Relaxed crystal structures

ZnP4O11 (P-1), relaxed in r2SCAN:
{"group": "P-1", "cell": {"a": 9.141, "b": 9.206, "c": 10.617, "alpha": 109.11, "beta": 108.18, "gamma": 90.89}, "sites": [["Zn", "2i", 0.2275, 0.2717, 0.0026], ["Zn", "2i", 0.2551, 0.7827, 0.5209], ["P", "2i", 0.091, 0.4504, 0.2538], ["P", "2i", 0.0957, 0.2282, 0.4102], ["P", "2i", 0.0945, 0.9025, 0.2581], ["P", "2i", 0.2387, 0.5752, 0.8864], ["P", "2i", 0.2626, 0.915, 0.0561], ["P", "2i", 0.4136, 0.1104, 0.7871], ["P", "2i", 0.4332, 0.2482, 0.5728], ["P", "2i", 0.4436, 0.5887, 0.7251], ["O", "2i", 0.032, 0.7577, 0.5341], ["O", "2i", 0.0579, 0.1942, 0.8096], ["O", "2i", 0.0779, 0.0841, 0.2746], ["O", "2i", 0.0801, 0.3387, 0.1131], ["O", "2i", 0.0873, 0.5252, 0.7523], ["O", "2i", 0.1397, 0.3671, 0.371], ["O", "2i", 0.1842, 0.8582, 0.1446], ["O", "2i", 0.1901, 0.6011, 0.322], ["O", "2i", 0.1937, 0.033, 1.0011], ["O", "2i", 0.2028, 0.9101, 0.3968], ["O", "2i", 0.2424, 0.5133, 0.9975], ["O", "2i", 0.25, 0.2272, 0.531], ["O", "2i", 0.2614, 0.7594, 0.9334], ["O", "2i", 0.2904, 0.9825, 0.6898], ["O", "2i", 0.3176, 0.643, 0.6324], ["O", "2i", 0.3703, 0.5262, 0.8222], ["O", "2i", 0.3899, 0.2361, 0.9053], ["O", "2i", 0.4059, 0.3147, 0.1881], ["O", "2i", 0.437, 0.9678, 0.1491], ["O", "2i", 0.4816, 0.4268, 0.6314], ["O", "2i", 0.4866, 0.1936, 0.7021], ["O", "2i", 0.4963, 0.1735, 0.4602]]}

La4Zn3O9 (P21/c), relaxed in r2SCAN:
{"group": "P2_1/c", "cell": {"a": 7.849, "b": 11.204, "c": 11.984, "beta": 106.09}, "sites": [["La", "4e", 0.4806, 0.1131, 0.7764], ["La", "4e", -0.0106, 0.0983, 0.7874], ["La", "4e", 0.3489, 0.1285, 0.4376], ["La", "4e", 0.8385, 0.1338, 0.4239], ["Zn", "4e", 0.1935, 0.1739, 0.1329], ["Zn", "4e", 0.6167, 0.1797, 0.1228], ["Zn", "4e", 0.7981, 0.0805, 0.9976], ["O", "4e", 0.7546, 0.2345, 0.7573], ["O", "4e", 0.2096, 0.2418, 0.7806], ["O", "4e", 0.2489, 0.0045, 0.1512], ["O", "4e", -0.0007, 0.1834, 0.9918], ["O", "4e", 0.3937, 0.2612, 0.108], ["O", "4e", 0.6137, 0.2196, 0.9582], ["O", "4e", 0.7336, 0.0211, 0.1363], ["O", "4e", 0.0816, 1.0009, 0.3983], ["O", "4e", 0.5784, 0.0176, 0.3939]]}

La4Zn3O9 (P21/c), relaxed in PBEsol:
{"group": "P2_1/c", "cell": {"a": 7.796, "b": 11.13, "c": 11.899, "beta": 106.07}, "sites": [["La", "4e", 0.4803, 0.113, 0.7764], ["La", "4e", -0.0106, 0.0976, 0.7879], ["La", "4e", 0.349, 0.1278, 0.4374], ["La", "4e", 0.8389, 0.1336, 0.4245], ["Zn", "4e", 0.1925, 0.175, 0.1336], ["Zn", "4e", 0.6173, 0.1803, 0.1232], ["Zn", "4e", 0.7974, 0.0801, 0.997], ["O", "4e", 0.7553, 0.2337, 0.7587], ["O", "4e", 0.2101, 0.2405, 0.7817], ["O", "4e", 0.2503, 0.005, 0.1531], ["O", "4e", -0.0006, 0.1832, 0.9908], ["O", "4e", 0.3934, 0.2624, 0.1079], ["O", "4e", 0.6125, 0.2208, 0.9572], ["O", "4e", 0.7333, 0.0204, 0.1367], ["O", "4e", 0.0815, 0.0009, 0.3986], ["O", "4e", 0.5794, 0.0171, 0.3948]]}
